Relaxed structures: Cs2TaSBr5

In Cs2TaSBr5, every Cs atom was replaced by Na, K or Rb. Each began in the structure of Cs2TaSBr5, and the atoms and the lattice relaxed within its symmetry.

Cs2TaSBr5 (I4mm), relaxed in r2SCAN+rVV10 (our DFT code):
{"group": "I4mm", "cell": {"a": 7.416, "c": 10.867}, "sites": [["Br", "2a", 0, 0, 0.4808], ["Br", "8c", 0.2431, 0.2431, 0.2504], ["Cs", "4b", 0, 0.5, 0.4991], ["S", "2a", 0, 0, 0.0228], ["Ta", "2a", 0, 0, 0.2247]]}

Cs2TaSBr5 (I4mm), relaxed in rev-vdW-DF2 (CP2K):
{"group": "I4mm", "cell": {"a": 7.469, "c": 10.988}, "sites": [["Br", "2a", 0, 0, 0.4792], ["Br", "8c", 0.243, 0.243, 0.2501], ["Cs", "4b", 0, 0.5, 0.4991], ["S", "2a", 0, 0, 0.0248], ["Ta", "2a", 0, 0, 0.2256]]}

Na2TaSBr5 (I4mm), unstable to distortion according to a learned potential, relaxed in PBEsol (our DFT code):
{"group": "I4mm", "cell": {"a": 7.073, "c": 10.807}, "sites": [["Br", "2a", 0, 0, 0.4959], ["Br", "8c", 0.2475, 0.2475, 0.7692], ["Na", "4b", 0, 0.5, 0.4393], ["S", "2a", 0, 0, 0.037], ["Ta", "2a", 0, 0, 0.2401]]}

Na2TaSBr5 (I4mm), unstable to distortion according to a learned potential, relaxed in r2SCAN+rVV10 (our DFT code):
{"group": "I4mm", "cell": {"a": 7.094, "c": 10.681}, "sites": [["Br", "2a", 0, 0, 0.499], ["Br", "8c", 0.2479, 0.2479, 0.7682], ["Na", "4b", 0, 0.5, 0.443], ["S", "2a", 0, 0, 0.0326], ["Ta", "2a", 0, 0, 0.2377]]}

K2TaSBr5 (I4mm), unstable to distortion according to a learned potential, relaxed in r2SCAN+rVV10 (our DFT code):
{"group": "I4mm", "cell": {"a": 7.192, "c": 10.46}, "sites": [["Br", "2a", 0, 0, 0.4878], ["Br", "8c", 0.249, 0.249, 0.2515], ["K", "4b", 0, 0.5, 0.4997], ["S", "2a", 0, 0, 0.0126], ["Ta", "2a", 0, 0, 0.2224]]}

K2TaSBr5 (I4mm), unstable to distortion according to a learned potential, relaxed in rev-vdW-DF2 (CP2K):
{"group": "I4mm", "cell": {"a": 7.23, "c": 10.517}, "sites": [["Br", "2a", 0, 0, 0.4874], ["Br", "8c", 0.2493, 0.2493, 0.2512], ["K", "4b", 0, 0.5, 0.4997], ["S", "2a", 0, 0, 0.0134], ["Ta", "2a", 0, 0, 0.2231]]}

Rb2TaSBr5 (I4mm), relaxed in r2SCAN+rVV10 (our DFT code):
{"group": "I4mm", "cell": {"a": 7.273, "c": 10.591}, "sites": [["Br", "2a", 0, 0, 0.4856], ["Br", "8c", 0.247, 0.247, 0.251], ["Rb", "4b", 0, 0.5, 0.4995], ["S", "2a", 0, 0, 0.0161], ["Ta", "2a", 0, 0, 0.2233]]}

Rb2TaSBr5 (I4mm), relaxed in rev-vdW-DF2 (CP2K):
{"group": "I4mm", "cell": {"a": 7.312, "c": 10.668}, "sites": [["Br", "2a", 0, 0, 0.4849], ["Br", "8c", 0.2472, 0.2472, 0.2507], ["Rb", "4b", 0, 0.5, 0.4995], ["S", "2a", 0, 0, 0.0173], ["Ta", "2a", 0, 0, 0.2241]]}

Rb2TaSBr5 (I4mm), held on the lattice of Cs2TaSBr5, relaxed in r2SCAN (our DFT code):
{"group": "I4mm", "cell": {"a": 7.545, "c": 11.14}, "sites": [["Br", "2a", 0, 0, 0.4763], ["Br", "8c", 0.2394, 0.2394, 0.2502], ["Rb", "4b", 0, 0.5, 0.4995], ["S", "2a", 0, 0, 0.0275], ["Ta", "2a", 0, 0, 0.2244]]}

Rb2TaSBr5 (I4mm), held on the lattice of Cs2TaSBr5, relaxed in r2SCAN+rVV10 (our DFT code):
{"group": "I4mm", "cell": {"a": 7.417, "c": 10.864}, "sites": [["Br", "2a", 0, 0, 0.481], ["Br", "8c", 0.2431, 0.2431, 0.2506], ["Rb", "4b", 0, 0.5, 0.4995], ["S", "2a", 0, 0, 0.0218], ["Ta", "2a", 0, 0, 0.2239]]}

Rb2TaSBr5 (I4mm), held on the lattice of Cs2TaSBr5, relaxed in rev-vdW-DF2 (CP2K):
{"group": "I4mm", "cell": {"a": 7.467, "c": 10.992}, "sites": [["Br", "2a", 0, 0, 0.4795], ["Br", "8c", 0.243, 0.243, 0.2503], ["Rb", "4b", 0, 0.5, 0.4993], ["S", "2a", 0, 0, 0.024], ["Ta", "2a", 0, 0, 0.2248]]}
